Relaxed point defects in CaLa2Se4 (I-42d)

Each is one defect in a periodic cell, named by the atoms that it adds and removes. Nearby atoms may have rearranged, and its site needn't be the most stable one. Unless it was free, the lattice is the bulk crystal's, which may come from another functional.

Se in place of one Ca atom (Ca7La16Se33, charge +1, atomic moments summing to 0.7 μB), loosely relaxed in r2SCAN+rVV10:
56
Lattice="-8.9865 8.9865 0 8.9865 8.9865 0 0 8.9865 -9.0642" pbc="T T T"
Ca 0.024 17.94 -9.063
Se 5.968 18.504 -8.696
Se -6.029 17.302 -8.607
Se 3.099 17.384 -8.614
Se -2.83 18.611 -8.649
Se -0.569 9.55 -8.421
La -3.326 15.72 -7.959
La -5.592 20.159 -7.958
La 5.708 15.588 -7.938
La 3.28 20.309 -7.898
Se 2.861 14.117 -7.353
Se -2.846 12.765 -7.332
Se -6.109 14.164 -7.259
Se -2.889 21.73 -7.271
Ca 0.019 13.507 -6.768
Ca -0.003 22.461 -6.829
Se -0.629 16.359 -6.354
Se -0.652 7.405 -6.314
Se 0.676 19.575 -6.328
Se 0.891 10.614 -6.192
La -2.227 10.139 -5.654
La -6.706 16.786 -5.712
La 2.29 16.809 -5.685
La -2.235 19.103 -5.716
Se -5.11 10.61 -5.018
Se 3.81 10.609 -4.999
Se -3.804 16.348 -5.047
Se 5.179 16.342 -5.046
Ca -4.484 13.484 -4.545
Ca 4.488 13.486 -4.531
Se -1.595 12.829 -4.082
Se 7.387 12.835 -4.113
Se -7.376 14.115 -4.059
Se 1.638 14.134 -4.061
La -1.135 6.725 -3.399
La -1.093 15.768 -3.358
La 1.107 20.158 -3.411
La 1.149 11.274 -3.277
Se 1.624 8.34 -2.76
Se -1.605 9.646 -2.76
Se 1.65 17.318 -2.809
Se -1.665 18.667 -2.826
Ca 4.505 8.981 -2.432
Ca -4.502 8.985 -2.259
Se -3.787 15.106 -1.852
Se -3.82 6.101 -1.823
Se -5.274 11.901 -1.769
Se 3.81 11.859 -1.771
La 2.353 5.779 -1.2
La -2.248 12.312 -1.164
La 6.661 12.366 -1.242
La 2.211 14.752 -1.11
Se -0.573 6.009 -0.506
Se -0.69 14.985 -0.461
Se 0.645 11.838 -0.421
Se 0.472 2.598 -0.338

Se in place of one Ca atom (Ca7La16Se33, charge +3, atomic moments summing to 0.6 μB), loosely relaxed in r2SCAN+rVV10:
56
Lattice="-8.9865 8.9865 0 8.9865 8.9865 0 0 8.9865 -9.0642" pbc="T T T"
Se 6.37 18.462 -8.734
Se -3.098 18.554 -8.696
Se -5.781 17.323 -8.604
Se 2.972 17.42 -8.59
La 3.169 11.283 -7.921
La -3.316 15.623 -7.858
La 3.166 20.327 -7.865
La 5.626 15.641 -7.835
Se 2.9 14.193 -7.264
Se -6.141 14.262 -7.288
Se -2.84 21.764 -7.274
Se -2.966 12.68 -7.209
Ca 0.014 13.458 -6.793
Ca 0.03 22.465 -6.748
Se 0.64 10.604 -6.275
Se -0.673 16.376 -6.334
Se 0.609 19.577 -6.34
Se -0.694 7.299 -6.234
La -2.337 19.027 -5.853
La 2.196 7.895 -5.668
La -2.201 10.062 -5.654
La 2.264 16.842 -5.69
Se -5.141 10.585 -5.013
Se 3.821 10.595 -4.997
Se 5.144 16.333 -4.957
Se -3.832 16.38 -4.961
Ca 4.443 13.435 -4.532
Ca -4.53 13.488 -4.487
Se -7.451 14.15 -4.063
Se 1.605 14.149 -4.09
Se 7.288 12.422 -3.993
Se -1.632 12.835 -4.044
La -1.16 15.685 -3.468
La -7.741 11.252 -3.36
La 1.135 11.272 -3.38
La -1.146 6.752 -3.34
Se 1.576 17.295 -2.755
Se -1.564 19.097 -2.83
Se 1.595 8.349 -2.717
Se -1.596 9.65 -2.713
Ca -4.49 8.977 -2.373
Ca 4.44 9.011 -2.265
Se -3.749 6.076 -1.815
Se -5.201 11.871 -1.801
Se -3.784 15.125 -1.752
Se 3.834 11.855 -1.698
La -2.375 12.3 -1.186
La 2.374 14.66 -1.224
La 2.238 5.678 -1.134
La -2.229 3.442 -0.978
Se -0.597 17.545 -0.693
Se 0.544 12.134 -0.466
Se 0.664 2.976 -0.45
Se -0.653 6.145 -0.405
Se -0.529 15.061 -0.446
Ca 0.028 8.995 -0.013

Se in place of one Ca atom (Ca7La16Se33, charge -1, atomic moments summing to 0.7 μB), loosely relaxed in r2SCAN+rVV10:
56
Lattice="-8.9865 8.9865 0 8.9865 8.9865 0 0 8.9865 -9.0642" pbc="T T T"
Se -6.01 17.298 -8.62
Se 2.826 17.331 -8.62
Se -2.849 18.647 -8.602
Se 5.86 18.828 -8.537
La 3.22 11.209 -7.964
La 5.729 15.831 -7.978
La -3.336 15.767 -7.92
La 3.274 20.258 -7.913
Se -6.13 14.158 -7.264
Se 2.89 14.153 -7.273
Se -2.892 21.836 -7.277
Se -2.859 12.914 -7.211
Ca 0.028 13.501 -6.786
Ca 0.006 22.438 -6.666
Se -0.663 7.316 -6.289
Se 0.65 10.639 -6.281
Se -0.671 16.378 -6.281
Se 0.645 19.593 -6.28
La -2.231 10.187 -5.707
La -6.769 16.848 -5.744
La 2.269 16.811 -5.695
La -2.271 19.149 -5.709
Se -5.134 10.644 -5.006
Se 3.834 10.627 -5.023
Se -3.848 16.397 -4.998
Se 5.161 16.374 -5.036
Ca 4.507 13.491 -4.605
Ca -4.494 13.514 -4.537
Se 1.642 14.149 -4.062
Se 7.36 12.787 -4.02
Se -1.613 12.86 -4.012
Se -7.372 14.132 -4.048
La -1.142 6.751 -3.398
La 1.163 11.257 -3.403
La -1.115 15.761 -3.365
La -7.83 11.214 -3.316
Se 1.616 8.337 -2.782
Se -1.626 9.647 -2.769
Se 1.674 17.309 -2.833
Se -1.663 18.748 -2.752
Ca -4.491 8.985 -2.308
Ca 4.453 9.023 -2.251
Se -3.741 6.13 -1.829
Se -5.177 11.845 -1.789
Se 3.825 11.919 -1.791
Se -3.813 15.087 -1.788
La 2.422 14.71 -1.169
La 2.235 5.651 -1.117
La -2.321 12.245 -1.137
La -2.235 3.356 -1.047
Se 0.655 2.973 -0.46
Se -0.648 6.169 -0.452
Se 0.626 11.862 -0.48
Se -0.439 14.666 -0.482
Se -0.928 16.995 -0.44
Ca -0.006 8.997 0

Se in place of one Ca atom (Ca7La16Se33, charge -3, atomic moments summing to 0.6 μB), loosely relaxed in r2SCAN+rVV10:
56
Lattice="-8.9865 8.9865 0 8.9865 8.9865 0 0 8.9865 -9.0642" pbc="T T T"
Ca -0.024 18.057 -8.996
Se -5.922 17.145 -8.581
Se 2.804 17.349 -8.615
Se -2.872 18.633 -8.622
Se 5.942 18.555 -8.569
La 2.951 11.105 -8.083
La -3.296 15.689 -7.984
La 5.759 15.68 -7.935
La 3.342 20.186 -7.935
Se -2.826 12.785 -7.296
Se -6.121 14.055 -7.252
Se 2.977 14.143 -7.25
Se -2.811 21.801 -7.225
Ca 0.022 22.427 -6.707
Ca 0.02 13.512 -6.624
Se -0.649 7.311 -6.27
Se -0.664 16.343 -6.258
Se 0.592 10.649 -6.195
Se 0.662 19.579 -6.241
La -2.249 10.092 -5.726
La -6.756 16.769 -5.74
La 2.277 16.757 -5.722
La -2.295 19.135 -5.738
Se 3.79 10.59 -5.105
Se -3.875 16.272 -5.061
Se -5.131 10.584 -5.007
Se 5.167 16.32 -5.03
Ca -4.533 13.443 -4.519
Ca 4.51 13.421 -4.529
Se 1.631 14.073 -4.056
Se -1.665 12.821 -4.028
Se 7.372 12.753 -3.954
Se -7.374 14.094 -4.008
La -1.203 6.705 -3.384
La 1.17 11.222 -3.365
La -1.145 15.705 -3.323
La -7.86 11.127 -3.183
Se 1.714 17.179 -2.905
Se -1.809 18.513 -2.927
Se 1.62 8.343 -2.821
Se -1.63 9.646 -2.781
Ca -4.482 8.932 -2.295
Ca 4.448 8.964 -2.335
Se -3.86 6.067 -1.829
Se -5.163 11.822 -1.779
Se 3.871 11.832 -1.79
Se -3.837 15.096 -1.785
La 2.255 5.842 -1.118
La -2.259 12.298 -1.089
La 2.233 14.666 -1.102
La 6.876 11.928 -1.041
Se 0.456 1.014 -0.525
Se -0.696 6.393 -0.511
Se 0.667 11.842 -0.458
Se -0.664 14.998 -0.463
Se 0.647 3.634 -0.286

Se in place of one Ca atom (Ca7La16Se33, charge -5, atomic moments summing to 0.5 μB), loosely relaxed in r2SCAN+rVV10:
56
Lattice="-8.9865 8.9865 0 8.9865 8.9865 0 0 8.9865 -9.0642" pbc="T T T"
Ca -0.024 18.125 -8.931
Se -5.886 17.106 -8.593
Se 2.774 17.404 -8.625
Se -2.872 18.631 -8.618
Se 5.879 18.506 -8.541
La 2.768 11.04 -8.178
La -3.262 15.668 -8.004
La 3.419 20.223 -7.97
La 5.77 15.645 -7.936
Se -2.768 12.783 -7.282
Se 3.009 14.165 -7.257
Se -6.102 14.058 -7.246
Se -2.755 21.816 -7.218
Ca 0.048 13.533 -6.665
Ca 0.059 22.404 -6.643
Se -0.628 7.302 -6.269
Se -0.65 16.344 -6.247
Se 0.676 19.582 -6.206
Se 0.576 10.686 -6.14
La -2.293 19.163 -5.759
La -2.24 10.071 -5.748
La -6.736 16.769 -5.743
La 2.288 16.804 -5.729
Se 3.775 10.59 -5.152
Se -5.088 10.58 -5.072
Se -3.874 16.246 -5.08
Se 5.179 16.317 -5.048
Ca -4.557 13.416 -4.481
Ca 4.51 13.409 -4.545
Se 1.64 14.074 -4.073
Se -1.681 12.85 -3.985
Se 7.326 12.773 -3.963
Se -7.388 14.099 -3.991
La -1.215 6.696 -3.384
La 1.157 11.249 -3.348
La -1.101 15.708 -3.309
La -8.035 11.1 -2.963
Se -1.837 18.491 -2.979
Se 1.626 8.381 -2.859
Se 1.745 17.167 -2.916
Se -1.633 9.649 -2.804
Ca -4.49 8.955 -2.36
Ca 4.445 8.976 -2.355
Se -3.878 6.108 -1.851
Se -5.151 11.783 -1.803
Se 3.876 11.846 -1.826
Se -3.824 15.104 -1.788
La 2.256 5.934 -1.124
La -2.283 12.271 -1.074
La 2.242 14.654 -1.111
La 7.001 11.779 -1.007
Se -0.708 6.528 -0.531
Se 0.666 11.856 -0.455
Se -0.668 14.955 -0.46
Se 0.302 0.772 -0.397
Se 0.714 3.757 -0.313

Se in place of one La atom (Ca8La15Se33, charge +1), loosely relaxed in r2SCAN+rVV10:
56
Lattice="-8.9865 8.9865 0 8.9865 8.9865 0 0 8.9865 -9.0642" pbc="T T T"
Ca 8.931 17.913 -9.014
Ca 0.071 17.99 -9.026
Se 2.941 17.388 -8.568
Se -2.758 18.517 -8.641
Se 6.106 18.627 -8.589
Se -6.352 19.809 -8.564
Se -6.122 17.291 -8.476
La -3.246 15.706 -7.906
La 5.674 15.679 -7.912
La 3.31 20.27 -7.879
Se -6.086 14.413 -7.375
Se -2.878 12.807 -7.253
Se 2.97 14.195 -7.283
Se -2.766 21.818 -7.263
Ca 0.037 22.503 -6.83
Ca 0.109 13.458 -6.646
Se -0.607 16.328 -6.374
Se -0.617 7.37 -6.306
Se 0.607 10.579 -6.325
Se 0.652 19.591 -6.315
La 2.28 16.798 -5.678
La -2.366 19.164 -5.727
La -2.263 10.141 -5.64
La 2.271 7.954 -5.534
Se -3.79 16.381 -5.018
Se 5.178 16.37 -4.997
Se 3.789 10.55 -4.892
Se -5.162 10.699 -4.914
Ca 4.449 13.405 -4.781
Ca -4.424 13.567 -4.681
Se 1.613 14.119 -4.098
Se -1.618 12.799 -3.995
Se 7.353 12.801 -4.043
Se -7.281 14.119 -4.043
La -1.139 6.689 -3.444
La 1.146 11.206 -3.397
La -1.126 15.728 -3.431
La 1.08 20.23 -3.445
Se -1.573 9.61 -2.749
Se 1.644 17.338 -2.716
Se -1.591 18.636 -2.727
Se 1.577 8.296 -2.624
Ca -4.409 8.892 -2.358
Ca 4.504 8.998 -2.28
Se -3.805 6.104 -1.751
Se -3.782 14.988 -1.838
Se 3.755 11.864 -1.749
Se -5.321 11.602 -1.559
La 6.562 12.246 -1.181
La 2.247 14.6 -1.246
La 2.402 5.724 -1.092
La -2.268 12.234 -1.047
Se -0.603 5.734 -0.539
Se 0.651 11.883 -0.458
Se -0.623 15.107 -0.499
Se 0.586 3.351 -0.352

Se in place of one La atom (Ca8La15Se33, charge -1), relaxed in r2SCAN+rVV10:
56
Lattice="-8.9865 8.9865 0 8.9865 8.9865 0 0 8.9865 -9.0642" pbc="T T T"
Ca 0.053 9.062 -8.963
Se -2.603 18.524 -8.671
Se 2.929 17.328 -8.553
Se 6.117 18.635 -8.626
Se -5.922 17.662 -8.36
La 3.306 20.259 -7.967
La -3.255 15.747 -7.906
La 5.688 15.708 -7.925
Se 3.421 10.977 -7.596
Se -6.103 14.311 -7.428
Se -2.906 12.826 -7.269
Se 2.999 14.133 -7.272
Se -2.671 21.9 -7.245
Ca 0.098 13.395 -6.883
Ca 0.091 22.517 -6.806
Se -0.665 7.355 -6.309
Se -0.624 16.297 -6.304
Se 0.635 19.588 -6.345
Se 0.435 10.558 -6.215
La -2.308 19.213 -5.802
La 2.245 16.809 -5.66
La 2.204 7.86 -5.615
La -2.358 10.13 -5.649
Se 3.676 10.758 -5.197
Se -5.229 10.638 -5.06
Se -3.876 16.409 -5.004
Se 5.147 16.382 -4.994
Ca 4.489 13.536 -4.658
Ca -4.513 13.479 -4.472
Se -7.369 14.134 -4.081
Se 1.568 14.101 -4.134
Se -1.702 12.832 -3.986
Se 7.345 12.846 -4.045
La -1.151 6.734 -3.39
La 0.988 11.221 -3.425
La -1.181 15.732 -3.409
La 1.12 20.196 -3.388
Se -1.678 18.64 -2.851
Se -1.642 9.623 -2.775
Se 1.642 8.341 -2.718
Se 1.659 17.296 -2.664
Ca -4.486 9.035 -2.192
Ca 4.525 8.899 -2.12
Se 3.81 11.768 -1.973
Se -5.218 11.837 -1.808
Se -3.827 15.065 -1.768
Se -3.881 6.137 -1.75
La 2.213 14.52 -1.279
La 6.688 12.322 -1.163
La 2.292 5.48 -1.074
La -2.362 12.255 -1.06
Se 0.541 2.865 -0.538
Se -0.615 6.088 -0.492
Se 0.646 11.888 -0.495
Se -0.592 15.179 -0.497
Ca 0.119 8.934 -0.053

Se in place of one La atom (Ca8La15Se33, charge -3), loosely relaxed in r2SCAN+rVV10:
56
Lattice="-8.9865 8.9865 0 8.9865 8.9865 0 0 8.9865 -9.0642" pbc="T T T"
Se -6.082 17.165 -8.804
Se -2.64 18.538 -8.752
Se 2.908 17.352 -8.629
Se 6.142 18.64 -8.632
La -3.341 15.756 -7.986
La 5.683 15.729 -7.943
La 3.282 20.244 -7.919
Se -2.857 12.858 -7.291
Se -6.107 14.135 -7.265
Se -2.733 21.907 -7.267
Se 2.956 14.196 -7.249
Ca 0.119 13.437 -6.874
Se -5.172 19.325 -6.861
Ca 0.043 22.505 -6.767
Se -0.616 7.402 -6.351
Se -0.658 16.304 -6.356
Se 0.599 19.573 -6.348
Se 0.539 10.64 -6.232
La -6.673 17.016 -5.817
La -2.415 19.18 -5.809
La -2.292 10.169 -5.698
La 2.232 16.813 -5.732
Se -5.196 10.608 -5.057
Se -3.857 16.345 -5.009
Se 5.177 16.439 -5.046
Ca 4.494 13.643 -4.679
Se 3.809 10.872 -4.557
Ca -4.56 13.476 -4.482
Se 7.351 12.867 -4.073
Se 1.579 14.128 -4.071
Se -7.394 14.158 -4.064
Se -1.7 12.856 -4.005
La -1.091 6.765 -3.437
La 0.978 11.252 -3.366
La -1.171 15.757 -3.438
La 1.104 20.23 -3.426
Se 1.608 8.333 -2.778
Se -1.664 9.646 -2.82
Se 1.577 17.325 -2.837
Se -1.689 18.655 -2.832
Ca -4.552 9.022 -2.191
Ca 4.469 8.968 -2.199
Se -3.819 6.102 -1.865
Se -5.219 11.872 -1.873
Se -3.862 15.113 -1.774
Se 3.787 11.862 -1.718
La 6.721 12.348 -1.168
La 2.239 14.617 -1.165
La 2.283 5.478 -1.072
La -2.406 12.286 -1.086
Se 0.578 2.866 -0.536
Se -0.626 6.1 -0.517
Se 0.577 11.904 -0.474
Se -0.645 15.167 -0.532
Ca 0.091 8.952 -0.079
Ca -8.898 9.038 -0.007

Se in place of one La atom (Ca8La15Se33, charge -5), loosely relaxed in r2SCAN+rVV10:
56
Lattice="-8.9865 8.9865 0 8.9865 8.9865 0 0 8.9865 -9.0642" pbc="T T T"
Se -6.056 17.173 -8.828
Se -2.58 18.448 -8.743
Se 2.906 17.408 -8.581
Se 6.178 18.656 -8.589
La -3.291 15.718 -7.994
La 5.738 15.76 -7.959
La 3.223 20.283 -7.808
Se 2.916 14.3 -7.384
Se -2.566 22.026 -7.323
Se -2.827 12.84 -7.237
Se -6.088 14.184 -7.234
Se -5.094 19.87 -7.205
Ca 0.133 13.464 -6.937
Ca 0.128 22.557 -6.715
Se -0.607 16.257 -6.36
Se -0.518 7.479 -6.339
Se 0.537 19.55 -6.319
Se 0.515 10.759 -6.192
La 2.495 8.516 -5.911
La -2.643 19.243 -5.838
La -2.27 10.146 -5.663
La 2.265 16.786 -5.712
Ca 4.287 13.192 -5.155
Se -3.845 16.333 -5.093
Se 5.17 16.288 -5.066
Se -5.175 10.541 -5.014
Ca -4.589 13.488 -4.53
Se 3.773 10.525 -4.161
Se 7.243 12.84 -4.082
Se -7.458 14.059 -4.066
Se 1.632 14.067 -4.091
Se -1.739 12.85 -3.928
La -1.114 6.729 -3.479
La -1.182 15.759 -3.456
La 1.027 20.179 -3.433
La 1.063 11.204 -3.284
Se -1.663 9.608 -2.811
Se 1.581 17.294 -2.846
Se -1.718 18.632 -2.813
Se 1.57 8.225 -2.749
Ca -4.554 8.995 -2.176
Ca 4.438 9.002 -1.964
Se -5.256 11.87 -1.946
Se -3.792 6.133 -1.836
Se -3.862 15.126 -1.79
Se 3.788 11.986 -1.444
La 2.269 5.473 -1.177
La 6.697 12.365 -1.155
La -2.486 12.208 -1.058
La 2.283 14.601 -1.148
Se -0.612 15.204 -0.566
Se 0.568 2.849 -0.546
Se -0.617 6.063 -0.535
Se 0.522 11.902 -0.443
Ca 0.119 8.913 -0.07
Ca -8.885 9.022 -0.034

Se in place of one La atom (Ca8La15Se33, charge -2, atomic moments summing to 0.7 μB), loosely relaxed in r2SCAN+rVV10:
56
Lattice="-8.9865 8.9865 0 8.9865 8.9865 0 0 8.9865 -9.0642" pbc="T T T"
Se -6.109 17.15 -8.793
Se -2.818 18.585 -8.703
Se 2.879 17.352 -8.648
Se 6.139 18.644 -8.617
La -3.356 15.712 -7.967
La 5.672 15.735 -7.935
La 3.309 20.22 -7.926
Se -2.843 12.844 -7.287
Se -6.102 14.115 -7.287
Se 2.968 14.206 -7.256
Se -2.742 21.891 -7.254
Ca 0.134 13.44 -6.879
Se -5.251 19.328 -6.931
Ca 0.037 22.509 -6.782
Se -0.664 16.335 -6.359
Se -0.64 7.401 -6.34
Se 0.611 10.614 -6.257
Se 0.614 19.584 -6.348
La -6.702 16.915 -5.816
La -2.267 10.158 -5.679
La 2.248 16.817 -5.738
La -2.311 19.199 -5.742
Se -5.18 10.6 -5.062
Se -3.858 16.37 -5.023
Se 5.186 16.455 -5.029
Ca 4.51 13.668 -4.682
Se 3.894 10.885 -4.6
Ca -4.544 13.466 -4.499
Se 7.368 12.867 -4.067
Se 1.586 14.13 -4.093
Se -7.387 14.175 -4.086
Se -1.668 12.837 -4.028
La -1.11 6.763 -3.416
La -7.858 11.268 -3.412
La 1.028 11.25 -3.355
La -1.169 15.748 -3.438
Se 1.606 8.335 -2.793
Se 1.564 17.329 -2.844
Se -1.68 18.65 -2.818
Se -1.677 9.65 -2.725
Ca -4.577 9.023 -2.2
Ca 4.469 8.954 -2.205
Se -5.214 11.889 -1.886
Se -3.831 6.096 -1.849
Se 3.787 11.843 -1.757
Se -3.857 15.114 -1.787
La 6.732 12.342 -1.173
La 2.224 14.614 -1.188
La 2.276 5.498 -1.081
La -2.404 12.329 -1.099
Se 0.581 2.88 -0.54
Se -0.642 6.118 -0.497
Se 0.577 11.889 -0.47
Se -0.656 15.153 -0.523
Ca -8.911 9.039 -0.028
Ca 0.037 8.97 -0.018

Se in place of one La atom (Ca8La15Se33, charge -4, atomic moments summing to 0.6 μB), loosely relaxed in r2SCAN+rVV10:
56
Lattice="-8.9865 8.9865 0 8.9865 8.9865 0 0 8.9865 -9.0642" pbc="T T T"
Se -6.096 17.123 -8.831
Se -2.602 18.52 -8.766
Se 2.915 17.358 -8.606
Se 6.154 18.649 -8.615
La 5.711 15.746 -7.958
La -3.337 15.756 -7.99
La 3.265 20.254 -7.865
Se -2.845 12.861 -7.269
Se 2.957 14.204 -7.287
Se -2.681 21.958 -7.289
Se -6.1 14.149 -7.241
Se -5.139 19.502 -7.093
Ca 0.119 13.457 -6.877
Ca 0.074 22.527 -6.744
Se -0.644 16.3 -6.359
Se -0.565 7.437 -6.344
Se 0.569 19.566 -6.329
Se 0.52 10.695 -6.234
La 2.41 8.276 -5.851
La -2.526 19.192 -5.822
La -2.286 10.156 -5.687
La 2.244 16.802 -5.723
Se 5.17 16.362 -5.06
Se -5.188 10.579 -5.023
Se -3.845 16.336 -5.037
Ca 4.435 13.476 -4.838
Ca -4.577 13.485 -4.51
Se 3.749 10.688 -4.405
Se 7.301 12.851 -4.076
Se -7.422 14.117 -4.051
Se 1.598 14.109 -4.088
Se -1.704 12.862 -3.991
La -1.104 6.747 -3.458
La -1.171 15.765 -3.443
La 1.072 20.211 -3.422
La 1.03 11.231 -3.342
Se 1.595 8.287 -2.762
Se -1.658 9.632 -2.826
Se 1.574 17.315 -2.846
Se -1.709 18.647 -2.827
Ca -4.555 9.02 -2.15
Ca 4.442 9.012 -2.118
Se -3.811 6.115 -1.856
Se -5.221 11.876 -1.882
Se -3.865 15.129 -1.785
Se 3.792 11.929 -1.573
La 6.71 12.361 -1.157
La 2.255 14.581 -1.16
La 2.279 5.48 -1.101
La -2.409 12.282 -1.094
Se 0.575 2.861 -0.538
Se -0.627 6.091 -0.524
Se 0.562 11.895 -0.456
Se -0.638 15.166 -0.545
Ca 0.113 8.935 -0.073
Ca -8.889 9.026 -0.014

Ca in place of one Se atom (Ca9La16Se31, charge +2, atomic moments summing to 0.9 μB), loosely relaxed in r2SCAN+rVV10:
56
Lattice="-8.9865 8.9865 0 8.9865 8.9865 0 0 8.9865 -9.0642" pbc="T T T"
Ca 0.019 17.955 -9.016
Se 2.906 17.312 -8.576
Se -2.818 18.605 -8.591
Se 6.152 18.657 -8.562
Se -6.253 17.428 -8.446
La -5.238 20.366 -8.169
La 3.321 20.215 -7.962
La -3.329 15.741 -7.932
La 5.653 15.749 -7.921
Se -6.077 14.124 -7.274
Se 2.895 14.131 -7.263
Se -2.881 12.842 -7.241
Se -2.765 21.878 -7.199
Ca 0.969 10.237 -6.887
Ca -0.049 13.663 -6.768
Ca 0.049 22.473 -6.772
Se -0.494 7.788 -6.278
Se -0.663 16.43 -6.315
Se 0.603 19.597 -6.286
La 2.266 16.805 -5.666
La -2.311 19.168 -5.664
La -2.387 10.208 -5.567
La -6.557 16.53 -5.498
Se 3.383 10.577 -5.22
Se -5.237 10.576 -5.03
Se 5.189 16.349 -5.002
Se -3.742 16.369 -4.958
Ca -4.481 13.437 -4.511
Ca 4.443 13.457 -4.55
Se 1.586 14.124 -4.062
Se -1.628 12.83 -4.044
Se 7.356 12.843 -4.013
Se -7.408 14.084 -4.031
La -1.144 6.778 -3.381
La -1.151 15.686 -3.424
La 1.1 20.198 -3.386
La 1.05 11.245 -3.292
Se -1.664 18.643 -2.783
Se 1.612 8.312 -2.7
Se -1.635 9.657 -2.703
Se 1.624 17.294 -2.749
Ca -4.5 8.99 -2.285
Ca 4.485 8.971 -2.147
Se -5.19 11.919 -1.97
Se -3.861 6.146 -1.759
Se 3.843 11.847 -1.844
Se -3.835 15.106 -1.773
La 2.259 5.668 -1.112
La -2.28 12.331 -1.109
La 6.724 12.332 -1.095
La 2.251 14.628 -1.125
Se -0.653 6.076 -0.46
Ca -0.13 17.813 -0.461
Se 0.665 11.873 -0.419
Se -0.672 15.039 -0.445
Se 0.643 2.746 -0.216

Ca in place of one Se atom (Ca9La16Se31, charge +4), loosely relaxed in r2SCAN+rVV10:
56
Lattice="-8.9865 8.9865 0 8.9865 8.9865 0 0 8.9865 -9.0642" pbc="T T T"
Ca 0.018 17.927 -9.014
Se 2.922 17.298 -8.588
Se -2.855 18.624 -8.636
Se 6.155 18.64 -8.566
Se -6.309 17.464 -8.418
La -5.263 20.33 -8.158
La 3.332 20.207 -7.978
La -3.327 15.733 -7.932
La 5.639 15.727 -7.949
Se -6.06 14.123 -7.278
Se 2.919 14.116 -7.292
Se -2.792 21.824 -7.265
Se -2.873 12.813 -7.244
Ca 0.849 10.198 -6.889
Ca -0.028 13.764 -6.872
Ca 0.046 22.464 -6.769
Se -0.669 16.462 -6.331
Se 0.62 19.595 -6.296
Se -0.513 7.834 -6.237
La 2.274 16.798 -5.669
La -2.254 19.169 -5.678
La -2.54 10.143 -5.569
La -6.558 16.503 -5.499
Se 3.187 10.638 -5.288
Se -5.282 10.58 -5.004
Se 5.185 16.33 -5.014
Se -3.738 16.433 -4.964
Ca -4.459 13.446 -4.536
Ca 4.433 13.472 -4.534
Se -1.488 12.72 -4.19
Se 1.586 14.113 -4.069
Se 7.347 12.837 -4.049
Se -7.405 14.064 -4.038
La -1.147 6.766 -3.373
La -1.122 15.669 -3.447
La 1.093 20.196 -3.375
La 1.119 11.226 -3.154
Se 1.62 17.285 -2.752
Se -1.643 18.641 -2.798
Se 1.631 8.298 -2.698
Se -1.613 9.663 -2.724
Ca -4.498 8.967 -2.273
Ca 4.525 8.931 -2.132
Se 3.861 11.823 -1.865
Se -5.149 11.904 -1.928
Se -3.859 6.135 -1.756
Se -3.792 15.047 -1.828
La -2.189 12.338 -1.196
La 2.276 5.683 -1.136
La 6.722 12.328 -1.109
La 2.255 14.643 -1.131
Se -0.649 6.061 -0.475
Ca -0.146 17.793 -0.488
Se 0.675 11.878 -0.378
Se -0.671 15.02 -0.436
Se 0.643 2.732 -0.153

Ca in place of one Se atom (Ca9La16Se31, charge -2), relaxed in r2SCAN+rVV10:
56
Lattice="-8.9865 8.9865 0 8.9865 8.9865 0 0 8.9865 -9.0642" pbc="T T T"
Ca 0.022 17.963 -9.029
Se 2.881 17.302 -8.552
Se -2.781 18.611 -8.584
Se 6.108 18.657 -8.604
Se -6.223 17.425 -8.468
La -5.194 20.376 -8.184
La -3.334 15.754 -7.929
La 5.655 15.754 -7.909
La 3.313 20.212 -7.936
Se -2.911 12.865 -7.266
Se -6.107 14.12 -7.274
Se 2.904 14.119 -7.236
Se -2.754 21.885 -7.206
Ca 1.051 10.251 -6.837
Ca 0.026 22.493 -6.787
Ca -0.048 13.547 -6.693
Se -0.533 7.713 -6.388
Se -0.618 16.369 -6.336
Se 0.58 19.594 -6.26
La 2.261 16.811 -5.654
La -2.396 19.159 -5.656
La -2.296 10.206 -5.61
La -6.588 16.585 -5.447
Se 3.517 10.611 -5.171
Se -5.207 10.573 -5.036
Se -3.73 16.345 -4.96
Se 5.186 16.327 -4.997
Ca 4.444 13.439 -4.557
Ca -4.516 13.461 -4.531
Se -1.666 12.856 -4.054
Se 7.344 12.861 -3.991
Se -7.413 14.101 -4.02
Se 1.605 14.154 -4.04
La -1.097 6.795 -3.424
La 1.024 11.238 -3.378
La -1.176 15.69 -3.433
La 1.1 20.218 -3.385
Se -1.664 18.644 -2.777
Se 1.604 8.305 -2.661
Se -1.668 9.637 -2.705
Se 1.63 17.324 -2.729
Ca -4.497 9.002 -2.292
Ca 4.458 8.991 -2.158
Se -5.187 11.944 -1.987
Se -3.881 6.157 -1.76
Se 3.866 11.86 -1.818
Se -3.863 15.142 -1.745
La -2.242 3.354 -1.081
La 2.242 5.609 -1.093
La -2.269 12.348 -1.135
La 2.232 14.583 -1.134
Se -0.674 6.088 -0.49
Se -0.676 15.032 -0.478
Se 0.681 11.844 -0.413
Ca -0.156 17.815 -0.411
Se 0.66 2.74 -0.221
